Relaxed crystal structures

YHf3N4 (P63/mmc), relaxed in PBEsol:
{"group": "P6_3/mmc", "cell": {"a": 3.222, "c": 21.347}, "sites": [["Y", "2c", "1/3", "2/3", 0.25], ["Hf", "2a", 0, 0, 0], ["Hf", "4f", "1/3", "2/3", 0.6216], ["N", "4e", 0, 0, 0.178], ["N", "4f", "1/3", "2/3", 0.0604]]}
